Relaxed point defects in Tl2AlInP4 (I-4)

Each is one defect in a periodic cell, named by the atoms that it adds and removes. Nearby atoms may have rearranged, and its site needn't be the most stable one. Unless it was free, the lattice is the bulk crystal's, which may come from another functional.

One interstitial P atom (Al6In6P25Tl12, charge +2, atomic moments summing to 0.5 μB), loosely relaxed in r2SCAN:
49
Lattice="2.9299 -8.7898 -5.8443 2.9299 8.7898 -5.8443 8.7898 -2.9299 5.8443" pbc="T T T"
Tl 5.863 -2.944 -8.802
Tl 5.842 2.916 -8.755
P 4.435 -4.497 -7.302
P 7.189 -1.263 -7.343
P 4.453 1.345 -7.241
Al 5.739 -5.844 -5.889
Tl 8.777 -2.619 -5.863
Al 5.848 0.01 -5.879
Tl 2.977 -2.947 -5.794
Tl 8.778 2.943 -5.816
P 8.785 -5.878 -5.72
P 7.305 -4.541 -4.575
P 4.488 -7.228 -4.471
P 13.075 -4.461 -4.453
P 4.585 -1.401 -4.452
P 7.209 1.363 -4.475
P 4.479 4.486 -4.519
P 10.417 -1.317 -4.384
In 5.841 2.941 -3.086
In 5.861 -8.751 -3.002
In 5.863 -2.943 -2.915
In 11.738 -2.931 -2.945
Tl 2.974 0.047 -2.928
Tl 8.8 0.073 -2.896
Tl 8.777 5.787 -2.891
Tl 8.774 -5.832 -2.598
P 7.502 -1.665 -1.464
P 10.127 -10.154 -1.365
P 4.332 -4.294 -1.412
P 1.572 -1.565 -1.412
P 10.214 1.63 -1.421
P 7.338 -7.506 -1.34
P 10.274 -4.224 -1.319
P 4.452 1.686 -1.253
P 7.247 4.173 -1.247
Al 2.915 -2.949 -0.053
Al 8.803 -8.778 0.027
Al 8.814 -2.943 0.026
Tl 5.849 -0.322 -0.027
Tl 0.018 -0.015 -0.016
Tl 11.694 -0.003 -0.045
Al 8.88 2.924 -0.004
P 7.31 1.612 1.295
P 10.154 -7.399 1.397
P 7.46 -4.33 1.384
P 4.216 -1.643 1.441
P 10.1 -1.489 1.389
In 8.839 -5.833 2.894
In 8.74 -0.063 2.965

One interstitial P atom (Al6In6P25Tl12, charge -2, atomic moments summing to 0.5 μB), loosely relaxed in r2SCAN:
49
Lattice="2.9299 -8.7898 -5.8443 2.9299 8.7898 -5.8443 8.7898 -2.9299 5.8443" pbc="T T T"
In 8.769 -0.151 -8.758
Tl 5.826 2.88 -8.765
Tl 6.143 -3.242 -8.275
P 4.434 1.295 -7.235
P 7.322 -1.376 -7.072
P 4.482 -4.758 -7.046
Al 5.78 -0.076 -5.833
Tl 8.7 2.872 -5.837
Al 5.761 5.784 -5.814
Al 5.943 -5.99 -5.745
Tl 8.847 -3.037 -5.699
P 12.648 -3.874 -4.947
P 7.114 1.289 -4.461
P 4.538 -7.31 -4.378
P 7.239 -4.574 -4.371
P 4.509 -1.476 -4.421
P 10.37 -1.362 -4.432
P 4.504 4.327 -4.435
P 11.452 -6.591 -4.114
Tl 8.916 -6.2 -3.063
Tl 8.665 -0.111 -2.962
In 5.723 2.729 -2.952
In 5.897 -2.996 -2.881
Tl 2.963 -0.076 -2.851
In 11.581 -2.909 -2.833
P 10.106 -10.017 -1.595
P 10.123 1.531 -1.584
P 7.205 4.261 -1.6
P 7.29 -7.507 -1.376
P 10.117 -4.381 -1.399
P 4.252 -4.293 -1.396
P 1.455 -1.656 -1.392
P 7.368 -1.637 -1.346
P 4.34 1.439 -1.284
Al 8.763 3.059 -0.403
Al 8.739 -8.798 -0.058
Al 8.776 -3.004 -0.065
Tl 11.731 -5.904 -0.047
Tl 11.62 -0.006 -0.007
Tl 6.174 0.21 0.438
P 10.126 -7.46 1.344
P 7.397 -4.343 1.346
P 4.173 -1.571 1.286
P 10.133 -1.68 1.366
P 10.535 3.013 1.408
In 8.767 -5.903 2.825
Tl 5.752 -2.912 2.792
In 8.904 -0.037 2.821
Tl 8.831 -2.727 5.677

One interstitial Al atom (Al7In6P24Tl12, charge +3), relaxed in r2SCAN:
49
Lattice="2.9299 -8.7898 -5.8443 2.9299 8.7898 -5.8443 8.7898 -2.9299 5.8443" pbc="T T T"
Tl 5.868 -0.002 -11.67
Tl 5.844 -2.949 -8.816
Tl 5.84 2.932 -8.771
P 4.446 -4.486 -7.274
P 7.187 -1.31 -7.316
P 4.472 1.352 -7.243
Al 5.763 -5.86 -5.882
Tl 8.788 -2.655 -5.858
Al 5.855 0.016 -5.878
Al 8.787 -5.869 -5.79
Tl 2.949 -2.953 -5.792
Al 11.714 0.019 -5.819
Tl 8.773 2.945 -5.829
P 4.491 -7.228 -4.457
P 7.268 -4.516 -4.528
P 4.579 -1.401 -4.461
P 7.22 1.357 -4.478
P 4.495 4.486 -4.498
P 13.058 -4.457 -4.447
P 10.411 -1.345 -4.393
In 5.854 2.928 -3.08
In 5.827 -8.752 -2.956
Tl 2.875 -0.1 -3.012
In 5.868 -2.923 -2.89
In 11.743 -2.928 -2.919
Tl 8.814 0.068 -2.913
Tl 8.79 -5.85 -2.644
P 10.143 -10.137 -1.355
P 7.345 -7.49 -1.357
P 4.333 -4.289 -1.418
P 1.548 -1.575 -1.381
P 7.496 -1.626 -1.439
P 10.206 1.599 -1.395
P 10.241 -4.231 -1.333
P 4.384 1.621 -1.341
P 7.325 4.227 -1.331
Al 2.931 -2.961 -0.049
Al 8.804 -2.938 0.042
Tl 5.861 -0.27 -0.005
Tl 11.728 -0.006 -0.027
Al 8.868 2.929 -0.008
P 7.376 1.578 1.343
P 10.129 -7.393 1.404
P 7.447 -4.336 1.404
P 4.197 -1.595 1.432
P 10.129 -1.502 1.403
In 8.809 -5.853 2.931
Tl 5.927 -2.865 2.865
In 8.777 -0.044 2.979

One interstitial Al atom (Al7In6P24Tl12, charge +2, atomic moments summing to 0.5 μB), relaxed in r2SCAN:
49
Lattice="2.9299 -8.7898 -5.8443 2.9299 8.7898 -5.8443 8.7898 -2.9299 5.8443" pbc="T T T"
Tl 5.847 -2.948 -8.809
Tl 5.843 2.931 -8.759
P 4.44 -4.495 -7.284
P 7.184 -1.286 -7.328
P 4.462 1.348 -7.241
Al 5.762 -5.849 -5.889
Tl 8.78 -2.663 -5.87
Al 5.849 0.014 -5.874
Al 8.779 -5.879 -5.771
Tl 2.972 -2.946 -5.794
Al 11.725 0.012 -5.816
Tl 8.78 2.949 -5.822
P 4.493 -7.222 -4.463
P 7.259 -4.514 -4.53
P 13.064 -4.458 -4.455
P 7.215 1.363 -4.48
P 4.487 4.485 -4.507
P 4.579 -1.393 -4.443
P 10.408 -1.339 -4.393
In 5.844 2.931 -3.078
In 5.844 -8.747 -2.971
Tl 2.915 -0.045 -2.968
In 5.877 -2.942 -2.907
In 11.736 -2.932 -2.93
Tl 8.805 0.064 -2.908
Tl 8.792 -5.846 -2.641
P 10.142 -10.14 -1.36
P 4.333 -4.282 -1.408
P 7.5 -1.651 -1.448
P 1.55 -1.575 -1.397
P 10.209 1.607 -1.404
P 7.345 -7.496 -1.34
P 10.261 -4.229 -1.319
P 4.377 1.633 -1.346
P 7.314 4.209 -1.327
Al 2.924 -2.947 -0.044
Al 8.819 -2.941 0.039
Tl 5.874 -0.267 -0.017
Tl 0.01 0 0.001
Tl 11.706 -0.015 -0.025
Al 8.864 2.923 -0.009
P 7.384 1.579 1.345
P 10.144 -7.393 1.401
P 7.457 -4.328 1.397
P 4.211 -1.597 1.426
P 10.12 -1.506 1.419
In 8.819 -5.848 2.913
Tl 5.879 -2.929 2.914
In 8.743 -0.034 2.964

One interstitial Tl atom (Al6In6P24Tl13, charge +3), relaxed in r2SCAN:
49
Lattice="2.9299 -8.7898 -5.8443 2.9299 8.7898 -5.8443 8.7898 -2.9299 5.8443" pbc="T T T"
Tl 5.884 -2.953 -8.805
Tl 5.829 2.907 -8.801
In 8.584 -0.034 -8.745
P 4.496 1.346 -7.253
P 7.191 -1.397 -7.199
P 4.576 -4.453 -7.141
Al 5.842 0 -5.861
Tl 2.959 2.925 -5.877
Al 5.908 -5.866 -5.806
Tl 2.981 -2.927 -5.758
Tl 8.796 -2.913 -5.83
Al 11.723 -0.029 -5.796
Tl 8.689 3.012 -5.825
Tl 3.006 8.632 -5.79
P 4.486 -7.245 -4.499
P 7.224 1.356 -4.48
P 4.531 4.478 -4.495
P 7.222 -4.464 -4.435
P 13.026 -4.513 -4.447
P 4.547 -1.356 -4.422
P 10.392 -1.425 -4.442
Tl 8.815 -8.803 -3.227
In 5.868 -2.926 -2.951
Tl 2.914 -0.018 -2.961
Tl 8.849 0.018 -2.974
In 5.868 2.922 -3.007
In 11.725 2.882 -2.96
In 11.751 -2.92 -2.913
Tl 8.762 5.571 -2.909
Tl 8.851 -5.568 -2.817
P 4.31 -4.277 -1.477
P 1.547 -1.618 -1.465
P 7.493 -1.633 -1.46
P 4.275 1.635 -1.466
P 10.179 -10.157 -1.397
P 7.413 -7.478 -1.411
P 10.199 1.569 -1.424
P 7.326 4.188 -1.351
P 10.283 -4.189 -1.268
Tl 5.858 -0.022 -0.41
Al 2.897 -2.99 -0.12
Al 8.83 2.908 -0.077
Al 8.821 -2.884 0.049
P 7.49 -4.357 1.339
P 10.147 -7.411 1.374
P 4.183 -1.64 1.419
P 10.17 -1.506 1.405
P 7.579 1.652 1.538
In 9.032 0.029 3.032

One interstitial Tl atom (Al6In6P24Tl13, charge +1), loosely relaxed in r2SCAN:
49
Lattice="2.9299 -8.7898 -5.8443 2.9299 8.7898 -5.8443 8.7898 -2.9299 5.8443" pbc="T T T"
Tl 6.068 -2.578 -8.486
P 4.773 1.117 -7.488
P 4.432 -4.497 -7.265
P 7.552 -1.186 -7.04
Tl 3.216 2.652 -6.238
Al 5.866 -5.822 -5.908
Al 5.962 0.003 -5.781
Al 11.684 0.012 -5.814
Tl 8.913 -2.979 -5.72
P 4.567 -7.226 -4.515
P 13.07 -4.485 -4.479
P 7.173 -4.448 -4.46
P 4.526 -1.352 -4.477
P 4.514 4.504 -4.486
P 10.398 -1.347 -4.362
P 7.209 1.459 -4.418
In 5.943 -8.699 -2.968
Tl 3.023 -5.783 -3.039
In 11.72 -2.977 -2.958
Tl 2.912 0.026 -2.964
Tl 8.718 5.849 -2.988
Tl 8.767 -5.812 -2.926
In 5.84 -2.897 -2.941
Tl 8.731 0.008 -2.909
In 5.804 2.964 -2.947
P 10.202 1.577 -1.461
P 7.435 -7.406 -1.384
P 4.316 -4.254 -1.413
P 10.17 -4.237 -1.404
P 1.544 -1.576 -1.447
P 7.365 -1.572 -1.4
P 4.292 1.614 -1.441
P 7.363 4.279 -1.435
P 10.033 -10.26 -1.288
Al 8.738 2.946 -0.097
Tl 5.862 -5.836 -0.014
Tl 11.711 -5.823 -0.009
Al 2.912 -2.915 -0.048
Al 8.766 -2.908 -0.031
Tl 0.045 -0.027 0.01
Tl 5.818 0.031 -0.042
P 10.128 -7.379 1.375
P 7.432 -4.284 1.371
P 4.241 -1.522 1.354
P 10.103 -1.534 1.365
P 7.375 1.556 1.385
Tl 10.478 1.37 1.487
In 8.777 -5.827 2.873
In 8.536 -0.143 3.047

One interstitial Tl atom (Al6In6P24Tl13, charge +2, atomic moments summing to 0.6 μB), relaxed in r2SCAN:
49
Lattice="2.9299 -8.7898 -5.8443 2.9299 8.7898 -5.8443 8.7898 -2.9299 5.8443" pbc="T T T"
Tl 5.879 -2.957 -8.788
Tl 5.849 2.906 -8.795
In 8.631 -0.04 -8.746
P 4.497 1.34 -7.253
P 4.557 -4.476 -7.154
P 7.205 -1.389 -7.201
Al 5.848 0.001 -5.854
Tl 2.945 2.911 -5.875
Al 5.796 5.787 -5.948
Al 5.899 -5.871 -5.804
Tl 2.975 -2.93 -5.775
Tl 8.8 -2.92 -5.827
Al 11.735 -0.023 -5.805
Tl 8.696 2.987 -5.833
Tl 3.01 8.684 -5.794
P 4.52 -7.246 -4.466
P 7.2 1.368 -4.458
P 4.506 4.458 -4.486
P 7.217 -4.462 -4.44
P 13.067 -4.495 -4.441
P 4.545 -1.366 -4.428
P 10.398 -1.416 -4.445
Tl 8.813 -8.795 -3.179
Tl 8.84 0.023 -2.976
In 5.853 2.927 -2.978
In 5.862 -2.934 -2.94
In 11.756 -2.926 -2.922
Tl 2.914 -0.029 -2.948
Tl 8.76 5.629 -2.933
Tl 8.855 -5.62 -2.849
P 4.3 -4.275 -1.456
P 1.535 -1.619 -1.452
P 7.485 -1.63 -1.466
P 4.271 1.628 -1.456
P 10.221 -10.187 -1.358
P 7.381 -7.434 -1.359
P 10.204 1.576 -1.43
P 7.351 4.21 -1.365
P 10.271 -4.201 -1.295
Tl 5.869 -0.013 -0.361
Al 8.867 2.949 -0.074
Al 8.807 -2.903 0.033
P 7.472 -4.351 1.342
P 10.154 -7.413 1.382
P 4.172 -1.642 1.35
P 10.16 -1.532 1.398
P 7.585 1.645 1.437
In 8.794 -5.893 2.876
In 8.997 0.023 2.997

One interstitial In atom (Al6In7P24Tl12, charge +3), loosely relaxed in r2SCAN:
49
Lattice="2.9299 -8.7898 -5.8443 2.9299 8.7898 -5.8443 8.7898 -2.9299 5.8443" pbc="T T T"
Tl 5.87 -0.014 -11.664
Tl 5.847 -2.947 -8.808
Tl 5.836 2.935 -8.772
P 4.447 -4.473 -7.264
P 7.189 -1.309 -7.317
P 4.477 1.348 -7.244
Al 5.731 -5.85 -5.87
Tl 8.787 -2.652 -5.854
Al 5.853 0.01 -5.879
Tl 2.949 2.912 -5.865
In 8.788 -5.862 -5.77
Tl 2.935 -2.955 -5.798
Al 11.72 0.014 -5.823
Tl 8.771 2.946 -5.831
P 7.165 -4.45 -4.452
P 4.56 -1.4 -4.472
P 7.223 1.349 -4.487
P 4.486 4.492 -4.495
P 4.481 -7.235 -4.45
P 13.071 -4.459 -4.44
P 10.42 -1.347 -4.393
In 5.855 2.927 -3.1
In 5.828 -8.753 -2.951
Tl 2.839 -0.133 -3.047
In 11.751 -2.927 -2.92
Tl 8.813 0.058 -2.924
In 5.807 -2.873 -2.841
Tl 8.795 -5.848 -2.619
P 7.344 -7.496 -1.352
P 4.31 -4.29 -1.4
P 1.536 -1.584 -1.386
P 7.486 -1.616 -1.44
P 4.289 1.587 -1.419
P 10.222 1.574 -1.406
P 7.42 4.267 -1.411
P 10.156 -10.145 -1.347
P 10.247 -4.217 -1.332
Al 2.918 -2.956 -0.041
Al 8.798 -2.933 0.028
Tl 5.867 -0.249 -0.004
Al 8.916 2.922 -0.02
P 10.127 -7.394 1.403
P 7.456 -4.335 1.388
P 4.198 -1.582 1.424
P 10.126 -1.514 1.392
P 7.492 1.525 1.406
Tl 5.962 -2.824 2.823
In 8.801 -5.86 2.927
In 8.827 -0.087 3.025

One interstitial In atom (Al6In7P24Tl12, charge +1), loosely relaxed in r2SCAN:
49
Lattice="2.9299 -8.7898 -5.8443 2.9299 8.7898 -5.8443 8.7898 -2.9299 5.8443" pbc="T T T"
Tl 6.171 -2.553 -8.496
P 4.951 0.931 -7.652
P 4.477 -4.505 -7.411
P 7.616 -1.153 -6.993
Tl 3.329 2.512 -6.327
Al 5.868 -5.827 -5.966
Al 5.995 0.001 -5.771
Al 11.66 0.018 -5.775
Tl 2.94 8.733 -5.796
Tl 8.9 -2.948 -5.663
P 4.564 -7.205 -4.547
P 13.043 -4.626 -4.515
P 7.149 -4.466 -4.457
P 4.524 -1.354 -4.489
P 4.39 4.519 -4.496
P 7.214 1.482 -4.401
P 10.412 -1.342 -4.293
In 5.94 -8.652 -2.964
Tl 3.021 -5.778 -3.041
In 11.749 -3.042 -2.971
Tl 2.903 0.053 -2.987
In 5.747 2.984 -2.976
Tl 8.691 5.86 -2.975
Tl 8.8 -5.798 -2.923
In 5.811 -2.909 -2.929
Tl 8.719 0.024 -2.85
P 1.532 -1.544 -1.455
P 7.263 4.329 -1.456
P 7.453 -7.382 -1.377
P 4.283 -4.251 -1.383
P 10.176 -4.214 -1.372
P 7.35 -1.59 -1.387
P 4.315 1.592 -1.443
P 10.164 1.604 -1.365
P 9.986 -10.27 -1.236
Al 8.648 2.988 -0.176
Tl 11.742 -5.856 -0.061
Tl 5.88 -5.81 -0.006
Al 2.86 -2.898 -0.045
Al 8.777 -2.86 0.01
Tl 5.832 0.016 -0.014
P 10.126 -7.362 1.385
P 7.442 -4.259 1.407
P 4.207 -1.515 1.365
P 10.087 -1.401 1.4
In 10.518 1.348 1.381
P 7.45 1.544 1.39
In 8.76 -5.831 2.921
In 8.519 -0.171 3.111

One interstitial In atom (Al6In7P24Tl12, charge +2, atomic moments summing to 0.6 μB), relaxed in r2SCAN:
49
Lattice="2.9299 -8.7898 -5.8443 2.9299 8.7898 -5.8443 8.7898 -2.9299 5.8443" pbc="T T T"
Tl 5.848 -2.946 -8.799
Tl 5.839 2.934 -8.764
P 4.46 -4.489 -7.26
P 7.187 -1.289 -7.322
P 4.468 1.348 -7.242
Al 5.754 -5.851 -5.867
Tl 8.783 -2.669 -5.865
Al 5.845 0.008 -5.874
In 8.789 -5.868 -5.758
Tl 2.959 -2.953 -5.803
Al 11.731 0.007 -5.825
Tl 8.775 2.95 -5.826
Tl 2.944 8.776 -5.836
P 4.486 -7.232 -4.453
P 4.552 -1.393 -4.458
P 7.214 1.357 -4.487
P 4.477 4.491 -4.5
P 13.073 -4.462 -4.447
P 7.157 -4.439 -4.436
P 10.416 -1.341 -4.396
In 5.846 2.931 -3.087
In 5.843 -8.752 -2.96
Tl 2.867 -0.086 -3.014
In 5.805 -2.884 -2.854
In 11.746 -2.928 -2.932
Tl 8.8 0.051 -2.921
Tl 8.798 -5.845 -2.623
P 10.162 -10.146 -1.354
P 4.304 -4.282 -1.389
P 1.533 -1.589 -1.404
P 7.477 -1.63 -1.443
P 4.279 1.576 -1.438
P 10.211 1.583 -1.412
P 7.424 4.276 -1.428
P 7.347 -7.497 -1.339
P 10.264 -4.218 -1.327
Al 2.908 -2.942 -0.035
Al 8.809 -2.935 0.015
Tl 5.877 -0.235 -0.005
Tl 11.714 -0.021 -0.018
Al 8.895 2.92 -0.016
P 10.137 -7.395 1.396
P 7.468 -4.329 1.374
P 4.21 -1.58 1.416
P 10.116 -1.523 1.399
P 7.504 1.514 1.431
In 8.802 -5.858 2.911
Tl 5.93 -2.876 2.855
In 8.82 -0.08 3.017

P in place of one Al atom (Al5In6P25Tl12, charge +2), relaxed in r2SCAN:
48
Lattice="2.9299 -8.7898 -5.8443 2.9299 8.7898 -5.8443 8.7898 -2.9299 5.8443" pbc="T T T"
Tl 5.795 -2.932 -8.771
P 4.475 -4.539 -7.245
P 7.169 -1.276 -7.134
P 4.578 1.277 -7.147
Al 5.864 -5.861 -5.851
Tl 8.85 -2.981 -5.753
P 5.862 -0.004 -5.849
Tl 2.891 2.955 -5.759
P 4.527 -7.256 -4.463
P 13.073 -4.475 -4.493
P 4.588 -1.286 -4.543
P 7.134 1.304 -4.549
P 7.194 -4.488 -4.437
P 10.44 -1.393 -4.406
P 4.52 4.504 -4.441
In 5.844 -8.747 -2.895
Tl 8.8 -5.877 -2.926
Tl 3.004 -5.847 -2.937
In 11.763 -3 -2.897
In 5.907 -2.895 -2.949
Tl 8.79 -0.067 -2.908
Tl 2.912 0.071 -2.916
In 5.81 2.905 -2.942
P 10.176 -10.14 -1.4
P 7.423 -7.463 -1.384
P 10.165 -4.277 -1.392
P 4.316 -4.217 -1.423
P 1.558 -1.592 -1.44
P 7.37 -1.576 -1.365
P 4.32 1.583 -1.38
P 10.173 1.577 -1.43
P 7.396 4.245 -1.436
Tl 11.708 -5.887 -0.057
Tl 5.882 -5.825 -0.093
Al 8.82 -8.8 0.005
Al 8.761 -2.952 -0.012
Al 2.92 -2.908 -0.014
Tl 0.026 0.002 -0.038
Al 8.777 2.908 -0.027
Tl 5.824 -0.005 0.063
P 10.15 -7.415 1.421
P 7.42 -4.326 1.395
P 4.22 -1.55 1.441
P 10.093 -1.56 1.389
P 7.447 1.541 1.391
In 8.783 -5.86 2.901
Tl 5.854 -2.924 2.923
In 8.768 -0.003 2.918

P in place of one Al atom (Al5In6P25Tl12, charge +1, atomic moments summing to 0.5 μB), relaxed in r2SCAN:
48
Lattice="2.9299 -8.7898 -5.8443 2.9299 8.7898 -5.8443 8.7898 -2.9299 5.8443" pbc="T T T"
Tl 5.83 -2.93 -8.733
In 8.763 0.014 -8.707
P 4.478 -4.549 -7.227
P 7.194 -1.309 -7.09
P 4.538 1.313 -7.102
Tl 8.898 -3.011 -5.88
P 5.854 -0.005 -5.886
Al 5.862 -5.866 -5.82
Al 11.748 -0.018 -5.813
P 7.106 1.282 -4.564
P 13.069 -4.486 -4.454
P 4.603 -1.272 -4.541
P 4.524 -7.263 -4.433
P 7.218 -4.485 -4.45
P 10.443 -1.413 -4.407
P 4.503 4.504 -4.445
In 5.925 -2.903 -2.964
In 5.8 2.899 -2.964
Tl 2.977 -5.862 -2.902
Tl 8.784 -5.87 -2.915
In 11.772 -2.968 -2.87
Tl 8.788 -0.073 -2.942
Tl 2.906 0.094 -2.942
P 10.102 1.641 -1.476
P 7.459 4.167 -1.48
P 10.173 -10.147 -1.382
P 7.425 -7.475 -1.368
P 10.168 -4.272 -1.387
P 4.317 -4.209 -1.423
P 1.567 -1.585 -1.442
P 7.379 -1.571 -1.374
P 4.313 1.589 -1.375
Tl 5.865 -5.839 -0.079
Tl 11.718 -5.877 -0.038
Al 2.915 -2.911 -0.001
Al 8.773 -2.935 -0.012
Tl 0.022 -0.016 -0.012
Tl 11.643 0.08 -0.041
Al 8.779 2.907 0.001
Tl 5.827 -0.003 0.06
P 10.154 -7.411 1.43
P 7.431 -4.317 1.37
P 4.225 -1.551 1.446
P 10.091 -1.528 1.375
P 7.444 1.54 1.41
In 8.781 -5.84 2.896
Tl 5.869 -2.935 2.92
In 8.768 -0.012 2.933

P in place of one Tl atom (Al6In6P25Tl11, charge +2), loosely relaxed in r2SCAN:
48
Lattice="2.9299 -8.7898 -5.8443 2.9299 8.7898 -5.8443 8.7898 -2.9299 5.8443" pbc="T T T"
Tl 5.874 -2.92 -8.759
In 8.822 -0.008 -8.701
P 4.663 1.567 -7.457
P 4.475 -4.524 -7.258
P 7.265 -1.351 -7.227
Al 5.929 0.077 -5.915
Al 5.778 5.812 -5.903
Al 5.801 -5.799 -5.781
Tl 3.029 -2.915 -5.847
Tl 8.816 -2.948 -5.84
Tl 14.579 -2.927 -5.824
Al 11.796 -0.08 -5.796
Tl 8.785 2.842 -5.841
P 4.531 -1.277 -4.501
P 7.22 -4.476 -4.437
P 13.06 -4.504 -4.44
P 10.373 -1.391 -4.436
P 7.16 1.403 -4.409
P 4.518 4.463 -4.431
P 4.329 -7.074 -4.222
In 5.821 -2.925 -3.025
In 11.766 -2.903 -2.962
P 2.94 -5.849 -2.925
Tl 8.849 -5.837 -2.913
Tl 8.73 -0.055 -2.916
Tl 2.918 0.041 -2.938
In 5.802 2.922 -2.852
In 11.72 2.905 -2.874
Tl 8.775 5.831 -2.947
P 4.144 -4.456 -1.617
P 10.203 -10.139 -1.438
P 7.509 -7.455 -1.354
P 10.245 -4.254 -1.374
P 7.319 -1.64 -1.393
P 1.527 -1.542 -1.393
P 10.129 1.567 -1.423
P 7.4 4.262 -1.397
P 4.229 1.589 -1.318
Al 8.785 -2.943 -0.036
Tl 5.839 0.005 0.015
Tl 11.715 0.079 -0.013
Al 8.776 2.921 -0.012
P 4.233 -1.575 1.345
P 10.146 -1.541 1.331
P 7.461 -4.359 1.351
P 7.444 1.538 1.38
P 10.36 -7.567 1.597
In 8.812 0.003 2.872

P in place of one Tl atom (Al6In6P25Tl11, charge +1, atomic moments summing to 0.5 μB), loosely relaxed in r2SCAN:
48
Lattice="2.9299 -8.7898 -5.8443 2.9299 8.7898 -5.8443 8.7898 -2.9299 5.8443" pbc="T T T"
Tl 5.845 0.024 -11.644
P 5.854 2.917 -8.782
Tl 5.863 -2.926 -8.741
P 4.651 1.525 -7.391
P 4.468 -4.528 -7.232
P 7.274 -1.342 -7.235
Al 5.916 0.055 -5.896
Tl 8.775 2.861 -5.855
Tl 2.939 2.991 -5.853
Al 5.795 5.805 -5.914
Al 5.816 -5.841 -5.787
Tl 2.959 -2.924 -5.831
Tl 8.813 -2.936 -5.833
P 4.523 -1.315 -4.5
P 7.212 -4.477 -4.445
P 13.07 -4.492 -4.44
P 10.386 -1.376 -4.442
P 7.174 1.396 -4.414
P 4.52 4.473 -4.43
P 4.425 -7.14 -4.249
In 5.797 -2.956 -3.002
In 11.784 -2.882 -2.952
In 5.906 -8.812 -2.904
Tl 8.832 -5.832 -2.913
Tl 2.923 0.022 -2.94
Tl 8.748 -0.047 -2.91
In 5.823 2.926 -2.872
In 11.697 2.927 -2.911
P 4.141 -4.467 -1.591
P 10.198 -10.13 -1.406
P 7.474 -7.456 -1.38
P 10.238 -4.233 -1.396
P 1.522 -1.558 -1.401
P 7.327 -1.642 -1.407
P 10.142 1.58 -1.411
P 7.405 4.267 -1.391
P 4.257 1.586 -1.346
Al 8.852 -8.807 0.046
Al 8.785 -2.936 -0.035
Tl 5.849 0 0.01
Al 8.783 2.925 -0.001
P 7.441 -4.337 1.346
P 4.252 -1.595 1.335
P 10.141 -1.538 1.346
P 7.447 1.54 1.39
P 10.26 -7.477 1.556
Tl 5.856 -2.944 2.903
In 8.807 -0.001 2.897

P in place of one In atom (Al6In5P25Tl12, charge +2), relaxed in r2SCAN:
48
Lattice="2.9299 -8.7898 -5.8443 2.9299 8.7898 -5.8443 8.7898 -2.9299 5.8443" pbc="T T T"
Tl 5.785 -2.904 -8.694
P 4.497 1.357 -7.286
P 4.423 -4.537 -7.247
P 7.216 -1.257 -7.225
Al 5.916 -5.802 -5.931
Tl 8.705 -2.929 -5.869
Al 11.694 -0.007 -5.857
Al 5.791 0.06 -5.797
Tl 2.965 2.839 -5.795
Al 5.938 5.798 -5.801
P 4.584 -7.241 -4.55
P 7.2 -4.487 -4.453
P 13.026 -4.48 -4.518
P 4.523 -1.414 -4.456
P 10.339 -1.4 -4.488
P 7.063 1.561 -4.247
P 4.669 4.322 -4.245
Tl 2.986 -5.862 -2.996
In 5.846 -8.758 -2.942
Tl 8.754 -5.852 -2.876
In 5.869 -2.938 -2.929
In 11.707 -2.938 -2.943
Tl 2.954 -0.049 -2.938
P 5.865 2.937 -2.926
Tl 8.834 -0.009 -2.84
P 4.503 1.738 -1.591
P 7.235 4.14 -1.595
P 10.125 -10.169 -1.395
P 7.353 -7.446 -1.362
P 4.334 -4.293 -1.409
P 10.18 -4.27 -1.4
P 7.412 -1.617 -1.394
P 1.593 -1.629 -1.33
P 10.248 1.581 -1.341
Al 8.735 2.864 -0.051
Tl 11.69 -5.865 0.004
Tl 5.87 -5.801 0.037
Al 8.806 -2.95 0.002
Tl 0.007 -0.002 -0.014
Tl 5.942 0.018 -0.018
P 10.125 -7.428 1.385
P 7.492 -4.33 1.429
P 10.122 -1.577 1.434
P 4.271 -1.487 1.36
P 7.422 1.561 1.424
Tl 5.851 -2.908 2.829
In 8.85 -5.874 2.944
In 8.747 -0.032 2.917

P in place of one In atom (Al6In5P25Tl12, charge +1, atomic moments summing to 0.5 μB), loosely relaxed in r2SCAN:
48
Lattice="2.9299 -8.7898 -5.8443 2.9299 8.7898 -5.8443 8.7898 -2.9299 5.8443" pbc="T T T"
Tl 5.776 -2.85 -8.809
P 4.46 -4.508 -7.268
P 7.203 -1.261 -7.23
P 4.496 1.357 -7.241
Al 5.916 -5.802 -5.934
Tl 8.695 -2.945 -5.895
Al 11.705 -0.02 -5.864
Tl 2.928 -2.954 -5.833
Al 5.828 0.052 -5.772
Tl 2.994 2.917 -5.755
Tl 8.769 2.943 -5.773
Al 5.884 5.82 -5.794
P 12.959 -4.429 -4.551
P 4.575 -7.235 -4.543
P 10.382 -1.457 -4.515
P 7.194 -4.487 -4.441
P 4.534 -1.419 -4.438
P 7.121 1.469 -4.213
P 4.62 4.417 -4.235
Tl 2.973 -5.869 -2.97
P 5.868 2.899 -2.961
In 5.842 -8.764 -2.934
Tl 8.764 -5.854 -2.876
In 5.866 -2.946 -2.894
In 11.712 -2.929 -2.912
Tl 8.875 -0.056 -2.907
Tl 2.963 -0.024 -2.935
In 11.761 2.912 -2.893
P 4.512 1.727 -1.565
P 7.213 4.11 -1.605
P 10.132 -10.153 -1.43
P 7.357 -7.447 -1.359
P 4.316 -4.294 -1.374
P 10.188 -4.277 -1.38
P 7.436 -1.621 -1.388
P 10.23 1.565 -1.352
P 1.579 -1.604 -1.348
Al 8.723 2.876 -0.076
Al 8.806 -2.954 0.019
Tl 5.949 0.016 -0.021
P 10.122 -7.433 1.391
P 7.478 -4.337 1.429
P 10.137 -1.56 1.421
P 4.266 -1.487 1.357
P 7.434 1.568 1.418
Tl 5.823 -2.928 2.837
In 8.775 -0.015 2.916
Tl 8.779 -2.917 5.825
